Relaxed surfaces of GaBF4 (I-42m)

Miller indices refer to the conventional cell with roughly a = 5.3 Å, c = 6.9 Å. A slab's termination, or an adsorbate's site, needn't be the most stable one. Unless it was free, the lattice is the bulk crystal's, which may come from another functional.

A (110) slab (4 B, 16 F and 4 Ga atoms), relaxed in r2SCAN:
24
Lattice="5.0027 0 0 -0.4389 4.9834 0 0 0 27.2868" pbc="T T F"
F 2.75 3.002 7.233
Ga 0.005 0.005 8.296
B 2.436 2.66 8.523
F 2.761 1.325 8.811
F 1.078 2.867 8.811
F 3.202 3.496 9.41
F 0.347 0.378 10.708
Ga 2.167 2.366 11.828
B 4.417 4.823 11.912
F 3.47 0.016 11.989
F -0.289 3.458 11.989
F 0.472 0.515 12.982
F 2.754 3.007 14.305
F 2.432 0.966 15.298
F 0.749 2.507 15.298
B 2.135 2.332 15.375
Ga 4.449 4.858 15.459
F 2.628 2.87 16.579
F 0.92 1.004 17.876
F 3.799 0.375 18.475
F 0.04 3.817 18.475
B 0.154 0.169 18.764
Ga 2.287 2.497 18.99
F 0.468 0.511 20.054

A (001) slab (5 B, 20 F and 5 Ga atoms), relaxed in r2SCAN:
30
Lattice="5.2176 0 0 0 5.2176 0 0 0 29.0943" pbc="T T F"
F 0.81 0.81 7.152
F 4.407 4.407 7.152
B 0 0 7.934
Ga 2.609 2.609 7.863
F 4.407 0.81 8.776
F 0.81 4.407 8.776
F 1.807 1.807 10.235
F 3.41 3.41 10.235
Ga 0 0 11.138
B 2.609 2.609 11.074
F 3.411 1.807 11.889
F 1.807 3.411 11.889
F 0.809 0.809 13.734
F 4.409 4.409 13.734
B 0 0 14.547
Ga 2.609 2.609 14.547
F 4.409 0.809 15.361
F 0.809 4.409 15.361
F 1.807 1.807 17.205
F 3.411 3.411 17.205
Ga 0 0 17.957
B 2.609 2.609 18.02
F 3.41 1.807 18.859
F 1.807 3.41 18.859
F 0.81 0.81 20.318
F 4.407 4.407 20.318
B 0 0 21.161
Ga 2.609 2.609 21.231
F 4.407 0.81 21.942
F 0.81 4.407 21.942

A (310) slab (7 B, 28 F and 7 Ga atoms), relaxed in r2SCAN:
42
Lattice="6.7574 0 0 -3.3787 8.2497 0 0 0 25.8777" pbc="T T F"
F 4.181 2.287 7.567
F 2.704 4.044 7.783
Ga -0.072 3.234 8.216
B 3.546 3.176 8.42
F 0.882 0.178 8.587
F 4.563 3.906 9.121
F 2.813 2.439 9.401
Ga 3.395 0.185 9.704
B 0.245 0.329 9.801
F -0.57 1.499 9.775
F 2.83 7.487 10.13
F 0.433 4.416 10.304
F 1.223 0.514 10.815
F -1.133 5.993 10.905
Ga 3.277 5.074 11.257
B -0.292 4.974 11.375
F 3.991 1.161 11.905
F -1.081 3.989 11.984
F 0.615 5.501 12.307
F 2.359 2.683 12.454
Ga -0.025 1.65 12.939
B 3.171 1.65 12.939
F 2.359 0.617 13.424
F 3.993 6.049 13.571
F 2.297 7.561 13.894
F 3.991 2.139 13.973
B 3.087 6.576 14.502
Ga -0.102 6.476 14.62
F 2.246 5.557 14.972
F 1.223 2.786 15.063
F 3.812 7.134 15.573
F -0.549 4.062 15.748
F -0.57 1.801 16.103
B 0.245 2.971 16.077
Ga 3.395 3.115 16.174
F 2.813 0.861 16.477
F 1.184 7.643 16.757
F 0.882 3.122 17.29
B 3.546 0.124 17.458
Ga 6.686 0.066 17.662
F -0.675 7.505 18.094
F 4.181 1.013 18.311

A (114) slab (7 B, 28 F and 7 Ga atoms), relaxed in r2SCAN with the first 15 atoms held:
42
Lattice="7.3787 0 0 3.6894 8.1155 0 0 0 25.1209" pbc="T T F"
F 7.379 2.843 10.991
Ga 3.689 4.22 11.262
B 7.379 4.22 11.262
F 3.689 1.56 11.578
F 6.239 4.561 12.007
F 8.518 4.561 12.007
F 7.379 7.604 12.527
B 3.689 0.866 12.798
Ga 7.379 0.866 12.798
F 3.689 6.321 13.114
F 2.55 1.207 13.543
F 4.829 1.207 13.543
F 3.689 4.249 14.063
B 3.689 5.627 14.334
Ga 7.379 5.627 14.334
F 3.689 3.327 7.158
F 3.689 1.316 8.248
B 3.689 2.73 8.373
Ga 7.379 2.891 8.35
F 7.379 0.549 8.685
F 2.542 3.092 9.136
F 4.837 3.092 9.136
F 3.689 6.485 9.412
Ga 7.379 7.701 9.805
B 3.689 7.8 9.802
F 7.379 4.887 10.03
F 4.835 8.088 10.585
F 9.923 8.088 10.585
F 7.379 2.684 14.789
F 4.823 5.976 15.091
F 9.935 5.976 15.091
F 7.379 0.586 15.727
F 7.379 7.863 15.737
Ga 3.689 2.144 15.862
B 7.379 2.016 16.018
F 1.148 2.298 16.734
F 6.231 2.298 16.734
F 7.379 5.875 16.858
B 7.379 7.251 17.052
Ga 3.689 7.078 17.283
F 6.232 7.677 17.709
F 8.525 7.677 17.709
